Relaxed crystal structures

Hg2SnF6 (C2/m), relaxed in r2SCAN:
{"group": "C2/m", "cell": {"a": 8.419, "b": 7.464, "c": 5.085, "beta": 102.27}, "sites": [["Hg", "4i", 0.3629, 0, 0.5651], ["Sn", "2a", 0, 0, 0], ["F", "4i", 0.1397, 0, 0.7283], ["F", "8j", 0.1423, 0.182, 0.2094]]}

Pb2SnF6 (P31m), relaxed in r2SCAN:
{"group": "P31m", "cell": {"a": 6.535, "c": 3.999}, "sites": [["Pb", "2b", "1/3", "2/3", 0], ["Sn", "1a", 0, 0, 0.4767], ["F", "3c", 0.2498, 0, 0.1289], ["F", "3c", 0.569, 0, 0.632]]}

Pb2SnF6 (Cm), relaxed in r2SCAN:
{"group": "Cm", "cell": {"a": 13.348, "b": 5.82, "c": 4.273, "beta": 108.42}, "sites": [["Pb", "2a", 0, 0, 0], ["Pb", "2a", 0.3393, 0, 0.3511], ["Sn", "2a", 0.6638, 0, 0.619], ["F", "4b", 0.0039, 0.2569, 0.4901], ["F", "4b", 0.1707, 0.2583, 0.244], ["F", "4b", 0.3476, 0.2468, 0.8334]]}

Hg2SnF6 (P-1), relaxed in r2SCAN:
{"group": "P-1", "cell": {"a": 7.029, "b": 5.256, "c": 5.837, "alpha": 102.33, "beta": 73.09, "gamma": 133.63}, "sites": [["Sn", "1a", 0, 0, 0], ["Hg", "2i", 0.424, 1.0419, 0.3515], ["F", "2i", 1.0772, 0.4111, 0.1798], ["F", "2i", 0.7863, 0.7327, 0.2988], ["F", "2i", 0.3253, 0.1311, 0.0678]]}

Pb2SnF6 (Cm), relaxed in r2SCAN:
{"group": "Cm", "cell": {"a": 7.536, "b": 4.235, "c": 9.762, "beta": 95.63}, "sites": [["Pb", "2a", 0, 0, 0], ["Pb", "2a", 0.362, 0, 0.3427], ["Sn", "2a", 0.666, 0, 0.652], ["F", "2a", 0.0536, 0, 0.2638], ["F", "2a", 0.2459, 0, 0.5969], ["F", "2a", 0.345, 0, 0.0935], ["F", "2a", 0.6588, 0, 0.9278], ["F", "2a", 0.7505, 0, 0.4291], ["F", "2a", 0.9258, 0, 0.7453]]}

Pb2SnF6 (Pm), relaxed in r2SCAN:
{"group": "Pm", "cell": {"a": 4.28, "b": 4.082, "c": 9.077, "beta": 103.03}, "sites": [["Pb", "1a", 0, 0, 0], ["Pb", "1b", 0.2518, 0.5, 0.6694], ["Sn", "1a", 0.7184, 0, 0.3536], ["F", "1a", 0.2902, 0, 0.4321], ["F", "1a", 0.3858, 0, 0.8534], ["F", "1a", 0.8894, 0, 0.5978], ["F", "1b", 0.2596, 0.5, 0.1094], ["F", "1b", 0.7642, 0.5, 0.4401], ["F", "1b", 0.878, 0.5, 0.8196]]}

Yb2SnF6 (R-3m), relaxed in r2SCAN:
{"group": "R-3m", "cell": {"a": 3.847, "c": 36.214}, "sites": [["Yb", "6c", 0, 0, 0.1209], ["Sn", "3a", 0, 0, 0], ["F", "6c", 0, 0, 0.0622], ["F", "6c", 0, 0, 0.187], ["F", "6c", 0, 0, 0.4443]]}
